Relaxed structures from a DFT study of the Σ27 (115)[1-10] symmetric tilt grain boundary in rock-salt MgO

They can include metastable forms and reference structures, such as a clean host or a free molecule. Learned potentials proposed many of the starting structures, and made any amorphous part.

One form of the boundary (76 Mg and 76 O atoms), relaxed in r2SCAN:
152
Lattice="5.945 0 0 1.4863 7.7228 0 -2.9737 0.1743 33.5247" pbc="T T T"
O 0 0 0
O 2.973 0 0
Mg 1.484 1.432 0.409
Mg 4.46 1.433 0.408
O 2.972 2.863 0.814
O 5.945 2.862 0.814
Mg 1.485 4.288 1.213
Mg 4.46 4.288 1.212
O 2.972 5.717 1.613
O 5.945 5.716 1.613
Mg 1.484 7.154 2.019
Mg 4.46 7.152 2.017
O 1.487 0.859 2.428
O 4.458 0.862 2.426
Mg 2.973 2.288 2.833
Mg 5.944 2.291 2.855
O 1.482 3.715 3.253
O 4.463 3.716 3.252
Mg 2.974 5.142 3.627
Mg 5.944 5.137 3.629
O 1.478 6.581 4.024
O 4.467 6.582 4.023
Mg 1.488 0.301 4.445
Mg 4.456 0.291 4.452
O -0.002 1.71 4.865
O 2.973 1.698 4.863
Mg 1.56 3.117 5.316
Mg 4.384 3.119 5.314
O 2.974 4.62 5.62
O 5.945 4.593 5.74
Mg 1.525 6.029 5.993
Mg 4.423 6.051 6
O 2.976 7.382 6.481
O 5.942 7.353 6.486
Mg -0.005 0.993 6.883
Mg 2.971 1.106 6.97
O 1.44 2.38 7.324
O 4.501 2.375 7.322
Mg 5.941 3.705 7.448
O -0.006 3.87 9.255
Mg 1.39 2.433 9.401
Mg 4.548 2.429 9.402
O -0.004 1.048 9.847
O 2.97 1.179 9.77
Mg 5.948 7.438 10.33
Mg 2.969 7.458 10.342
O 4.434 6.119 10.735
O 1.512 6.09 10.75
Mg 0.002 4.682 10.985
Mg 2.972 4.728 11.192
O 1.536 3.205 11.443
O 4.405 3.211 11.444
Mg -0.001 1.798 11.895
Mg 2.971 1.803 11.887
O 1.489 0.386 12.323
O 4.454 0.38 12.314
Mg 1.476 6.664 12.734
Mg 4.468 6.667 12.736
O -0.002 5.22 13.12
O 2.974 5.233 13.154
Mg 1.48 3.802 13.516
Mg 4.463 3.803 13.517
O -0.002 2.379 13.91
O 2.972 2.379 13.929
Mg 1.488 0.948 14.332
Mg 4.455 0.95 14.334
O 1.483 7.239 14.742
O 4.46 7.238 14.745
Mg -0.001 5.801 15.147
Mg 2.972 5.804 15.154
O 1.484 4.376 15.551
O 4.46 4.376 15.551
Mg 2.972 2.951 15.949
Mg -0.001 2.95 15.951
O 1.484 1.518 16.353
O 4.459 1.519 16.354
Mg -0.002 0.087 16.762
Mg 2.973 0.087 16.763
O -0.002 6.378 17.171
O 2.973 6.379 17.172
Mg 1.485 4.946 17.576
Mg 4.459 4.947 17.573
O -0.002 3.522 17.974
O 2.974 3.522 17.974
Mg 1.485 2.093 18.371
Mg 4.458 2.096 18.378
O -0.002 0.659 18.78
O 2.974 0.658 18.782
Mg 0.003 6.947 19.19
Mg 2.969 6.949 19.193
O 1.485 5.518 19.596
O 4.46 5.518 19.614
Mg -0.006 4.094 20.008
Mg 2.978 4.095 20.009
O 1.484 2.665 20.37
O 4.46 2.677 20.405
Mg -0.01 1.23 20.789
Mg 2.982 1.234 20.79
O 0.004 7.517 21.21
O 2.968 7.511 21.201
Mg 1.486 6.094 21.638
Mg 4.459 6.1 21.63
O 0.052 4.686 22.081
O 2.922 4.692 22.081
Mg 1.485 3.169 22.333
Mg 4.456 3.215 22.539
O 0.023 1.778 22.79
O 2.945 1.807 22.774
Mg 1.489 0.439 23.183
Mg -1.49 0.459 23.194
O 4.462 6.849 23.677
O 1.487 6.718 23.755
Mg -0.091 5.468 24.123
Mg 3.068 5.464 24.124
O 4.464 4.028 24.27
Mg -1.483 4.192 26.076
O -0.043 5.522 26.203
O 3.018 5.517 26.201
Mg 1.487 6.791 26.554
Mg 4.462 6.904 26.641
O -1.484 0.544 27.039
O 1.482 0.515 27.044
Mg 0.034 1.846 27.524
Mg 2.933 1.868 27.532
O -1.487 3.304 27.784
O 1.483 3.277 27.905
Mg 0.073 4.778 28.21
Mg 2.898 4.781 28.208
O 1.485 6.199 28.661
O 4.459 6.187 28.659
Mg 0.002 7.606 29.072
Mg 2.969 7.597 29.08
O -0.01 1.316 29.502
O 2.98 1.316 29.5
Mg -1.487 2.76 29.896
Mg 1.484 2.755 29.898
O -0.005 4.181 30.273
O 2.976 4.182 30.272
Mg -1.486 5.606 30.67
Mg 1.484 5.609 30.691
O 0 7.036 31.099
O 2.971 7.038 31.097
Mg -0.003 0.745 31.508
Mg 2.973 0.743 31.506
O -1.487 2.181 31.912
O 1.485 2.18 31.911
Mg -0.003 3.609 32.312
Mg 2.973 3.609 32.312
O -1.488 5.035 32.711
O 1.485 5.034 32.711
Mg -0.003 6.464 33.116
Mg 2.973 6.465 33.115

One form of the boundary (38 Mg and 38 O atoms), relaxed in r2SCAN:
76
Lattice="2.9725 0 0 1.4863 7.7228 0 0 2.6969 32.8784" pbc="T T T"
Mg 2.229 3.861 0
O 3.716 5.286 0.394
Mg 2.229 6.725 0.804
O 2.229 0.431 1.214
Mg 0.743 1.854 1.63
O 2.229 3.293 2.04
Mg 3.716 4.716 2.409
O 2.229 6.145 2.802
Mg 3.716 7.595 3.254
O 0.743 1.276 3.649
Mg 2.229 2.701 4.07
O 0.743 4.178 4.494
Mg 2.229 5.592 4.758
O 3.716 6.911 5.247
Mg 0.743 0.755 5.792
O 2.229 2.188 6.03
Mg 0.743 3.489 6.507
Mg 3.716 6.363 7.241
O 2.229 4.776 7.326
O 2.229 7.644 7.548
Mg 2.229 7.461 9.352
Mg 2.229 4.686 9.466
O 3.716 6.203 9.625
O 0.743 3.414 10.259
Mg 2.229 2.138 10.81
O 2.229 8.374 11.083
Mg 3.716 6.795 11.621
O 2.229 5.488 12.074
Mg 0.743 4.099 12.336
O 2.229 2.629 12.774
Mg 0.743 1.201 13.201
O 3.716 7.513 13.587
Mg 2.229 6.053 14.032
O 0.743 4.627 14.437
Mg 2.229 3.215 14.812
O 0.743 1.777 15.218
Mg 3.716 8.073 15.63
O 2.229 6.647 16.027
Mg 0.743 5.21 16.439
O 2.229 3.773 16.851
Mg 0.743 2.347 17.249
O 3.716 8.643 17.66
Mg 2.229 7.205 18.066
O 3.716 5.793 18.442
Mg 2.229 4.367 18.846
O 0.743 2.906 19.291
Mg 3.716 9.218 19.677
O 2.229 7.791 20.105
Mg 3.716 6.321 20.542
O 2.229 4.932 20.804
Mg 0.743 3.625 21.257
O 2.229 2.046 21.796
Mg 2.229 8.282 22.068
O 3.716 7.006 22.62
O 0.743 4.216 23.253
Mg 2.229 5.734 23.413
Mg 2.229 2.959 23.526
O 2.229 2.775 25.331
Mg 0.743 4.057 25.637
O 2.229 5.644 25.552
Mg 3.716 6.931 26.371
O 2.229 8.232 26.848
Mg 3.716 9.664 27.086
O 0.743 3.508 27.632
Mg 2.229 4.827 28.12
O 3.716 6.242 28.384
Mg 2.229 7.719 28.808
O 3.716 9.144 29.23
Mg 0.743 2.825 29.624
O 2.229 4.275 30.076
Mg 0.743 5.704 30.469
O 2.229 7.127 30.838
Mg 3.716 8.566 31.248
O 2.229 9.989 31.664
Mg 2.229 3.695 32.075
O 0.743 5.133 32.485

One form of the boundary (40 Mg and 40 O atoms), relaxed in r2SCAN:
80
Lattice="2.9725 0 0 1.4863 7.7228 0 1.4572 0.884 34.1395" pbc="T T T"
Mg 2.229 3.861 0
O 3.715 5.293 0.408
Mg 2.228 6.721 0.807
O 2.23 0.428 1.213
Mg 0.745 1.865 1.62
O 2.231 3.289 2.018
Mg 3.714 4.71 2.429
O 2.225 6.153 2.842
Mg 3.713 7.579 3.224
O 0.75 1.288 3.63
Mg 2.24 2.736 4.074
O 3.716 4.132 4.442
Mg 2.212 5.539 4.85
O 3.692 7.042 5.289
Mg 0.755 0.743 5.592
O 2.285 2.06 6.105
Mg 3.75 3.593 6.664
O 2.189 5.033 6.807
Mg 3.603 6.341 7.22
O 2.011 7.574 8.129
Mg 2.463 1.624 8.158
O 0.988 2.79 8.486
Mg 1.655 6.58 9.822
O 3.115 5.375 10.113
Mg 1.38 3.72 10.178
O 2.872 2.515 11.054
Mg 1.426 1.223 11.507
O 4.473 7.449 11.636
Mg 3.002 5.912 12.172
O 1.486 4.599 12.659
Mg 2.943 3.197 12.992
O 1.456 1.701 13.456
Mg 4.443 8.014 13.857
O 2.966 6.607 14.201
Mg 4.45 5.157 14.636
O 2.957 3.727 15.058
Mg 1.468 2.306 15.451
O 2.956 0.867 15.862
Mg 2.959 7.164 16.262
O 4.446 5.738 16.653
Mg 2.958 4.303 17.07
O 1.47 2.869 17.486
Mg 2.957 1.442 17.877
O 2.96 7.74 18.278
Mg 4.448 6.301 18.688
O 2.959 4.88 19.082
Mg 1.466 3.45 19.504
O 2.95 2 19.939
Mg 1.473 0.593 20.282
O 4.46 6.905 20.684
Mg 2.973 5.41 21.147
O 4.43 4.008 21.48
Mg 2.914 2.695 21.967
O 1.443 1.158 22.503
Mg 4.49 7.383 22.633
O 3.044 6.092 23.086
O 2.801 3.232 24.027
Mg 4.536 4.887 23.962
Mg 4.261 2.026 24.318
O 4.928 5.817 25.653
O 3.905 1.033 26.01
Mg 3.453 6.983 25.982
Mg 2.313 2.266 26.92
O 3.727 3.574 27.333
Mg 2.166 5.014 27.476
O 3.631 6.547 28.035
Mg 5.161 7.864 28.547
O 2.224 1.565 28.85
Mg 3.704 3.068 29.289
O 2.2 4.475 29.698
Mg 3.676 5.871 30.065
O 5.166 7.319 30.509
Mg 2.203 1.028 30.915
O 3.691 2.454 31.297
Mg 2.202 3.897 31.711
O 3.685 5.318 32.122
Mg 5.171 6.742 32.519
O 3.686 8.179 32.927
Mg 3.688 1.886 33.332
O 2.201 3.314 33.731

One form of the boundary (41 Mg and 41 O atoms), relaxed in r2SCAN:
82
Lattice="2.9725 0 0 1.4863 7.7228 0 -0.7389 2.1156 34.8492" pbc="T T T"
O 0 0 0
Mg 1.488 1.43 0.408
O 2.974 2.866 0.818
Mg 1.484 4.291 1.214
O 2.969 5.713 1.614
Mg 1.486 7.154 2.016
O 1.493 0.856 2.413
Mg 2.98 2.286 2.839
O 1.482 3.729 3.276
Mg 2.957 5.134 3.634
O 1.475 6.57 4.019
Mg 1.503 0.321 4.455
O 3.007 1.7 4.809
Mg 1.498 3.038 5.324
O 2.901 4.621 5.8
Mg 1.443 6.115 5.961
O 2.978 7.363 6.482
Mg 0.159 1.033 7.09
O 1.689 2.346 7.24
Mg 2.394 4.124 7.697
O 0.832 4.169 8.906
Mg 1.669 2.399 9.363
O 0.236 1.053 9.541
Mg 3.339 7.407 10.204
O 1.894 6.123 10.628
Mg 3.396 4.685 10.801
O 1.862 3.131 11.294
Mg 0.346 1.771 11.814
O 3.332 8.094 12.17
Mg 1.867 6.615 12.586
O 3.356 5.188 12.973
Mg 1.864 3.788 13.348
O 0.37 2.351 13.785
Mg 1.856 0.916 14.201
O 1.859 7.207 14.593
Mg 3.348 5.768 14.997
O 1.861 4.347 15.403
Mg 0.373 2.923 15.802
O 1.859 1.487 16.21
Mg 1.86 7.777 16.619
O 3.346 6.35 17.02
Mg 1.86 4.919 17.425
O 0.374 3.489 17.829
Mg 1.86 2.061 18.23
O 1.861 8.352 18.639
Mg 3.346 6.915 19.047
O 1.858 5.492 19.446
Mg 0.371 4.071 19.852
O 1.86 2.631 20.257
Mg 1.864 8.923 20.649
O 3.349 7.488 21.064
Mg 1.856 6.05 21.501
O 0.364 4.65 21.876
Mg 1.852 3.223 22.263
O 0.388 1.744 22.679
Mg 3.374 8.067 23.036
O 1.857 6.707 23.556
Mg 0.324 5.154 24.048
O 1.826 3.715 24.221
Mg 0.381 2.431 24.645
O 3.484 8.785 25.308
Mg 2.05 7.439 25.486
O 2.888 5.669 25.943
Mg 1.326 5.715 27.152
O 2.031 7.492 27.61
Mg 3.561 8.806 27.759
O 0.741 2.475 28.367
Mg 2.277 3.723 28.888
O 0.819 5.218 29.05
Mg 2.222 6.801 29.526
O 0.713 8.138 30.04
Mg 2.217 9.517 30.394
O 2.245 3.268 30.831
Mg 0.763 4.704 31.215
O 2.238 6.11 31.574
Mg 0.74 7.553 32.011
O 2.227 8.982 32.436
Mg 2.234 2.684 32.833
O 0.751 4.125 33.236
Mg 2.236 5.547 33.635
O 0.746 6.972 34.031
Mg 2.231 8.408 34.441
